Computed properties of KBa2O6I (R-3)

The starting structure is a guess, made by putting other elements into another crystal's structure, and relaxing or resizing it with learned potentials.

HSE06: hybrid DFT (VASP), gave the structure
r2SCAN: meta-GGA DFT (VASP), relaxed for itself
SevenNet-l3i5: machine-learned potential, relaxed for itself
rSCAN: meta-GGA DFT (GPAW), at the HSE06 geometry

Computing times, on virtual CPUs of a shared Intel Xeon server
Method | k-points | One run
HSE06 (VASP) | 3×3×3 | not given
r2SCAN (VASP) | 5×5×5 | not given
rSCAN (GPAW) | 5×5×5 | 5.1 min on 6 CPUs
HSE12s (VASP) | 3×3×3 | not given
HSE06+BSE (VASP) | 5×5×5 | not given
SevenNet-l3i5 | n/a | under 1 s on 1 CPU
One run is the wall time to compute the 10-atom cell from scratch, at fixed geometry with those k-points, plus any analysis of its bands, orbitals and charges, which differs between methods. Semilocal runs correct the energies, forces and stresses of HSE06 (VASP) for a coarse k-mesh, and a single run's time leaves them out. The time of a method with +BSE in its name includes its semilocal bands and screening, but not the run whose gap it borrows.

Spin-orbit coupling is left out of the properties listed below, though the crystal holds I. The formation energy's elemental references include the I2 molecule. The HSE06 k-mesh is coarse, which can put its gap about 0.05 eV off. A review of the runs doubts the band gap, as the cell's symmetry or starting geometry may have kept it from a lower structure.

Trigonal, R-3 (No. 148, hexagonal axes), with a = 6.230 Å, c = 14.582 Å
O 18f (0.2690, 0.3959, 0.0925)
K 3a (0, 0, 0)
I 3b (0, 0, 1/2)
Ba 6c (0, 0, 0.2541)

K has 6 O at 2.56 Å; I has 6 O at 1.87 Å.

Property | Method and value
Band gap (eV) | HSE06 gives 4.89, r2SCAN gives 3.70, rSCAN gives 3.73
Formation energy (eV/atom) | HSE06 gives −1.838, r2SCAN gives −2.030, SevenNet-l3i5 gives −1.776
Volume per atom (Å³) | HSE06 gives 16.34, r2SCAN gives 16.25, SevenNet-l3i5 gives 17.03
Harmonic-mean electron mass (m_e) | r2SCAN gives 0.618
Highest TO phonon at Γ (cm⁻¹) | SevenNet-l3i5 gives 653

In HSE06 the gap is indirect. HLE16 in the program VASP disagrees on the harmonic-mean electron mass, giving 1.187 m_e. Excitons were added by the Bethe-Salpeter equation (HSE06+BSE, in VASP), on PBEsol bands moved rigidly to the gap of HSE06. In tests, such excitons' binding energies lay up to 35% above those of published calculations. The ions are held still. In a polar crystal their screening weakens the real binding, at times severalfold if it is well under 1 eV. The equation's k-mesh and limited bands can put its refractive index 5% off, or 10% near the absorption edge. HSE06's gap is often 1 to 3 eV too narrow in a wide-gap crystal, and about 1 eV in a thin film, which puts the excitons too low by as much, and an index up to 15% too high. In HSE06+BSE, the lowest direct exciton's binding energy is 1.49 eV and the mean refractive index at 589 nm is 1.93. The binding energy counts from the smallest direct gap, and that exciton is dark or weak.

At 0 K, PBEsol in the program VASP finds almost no stiffness against one strain.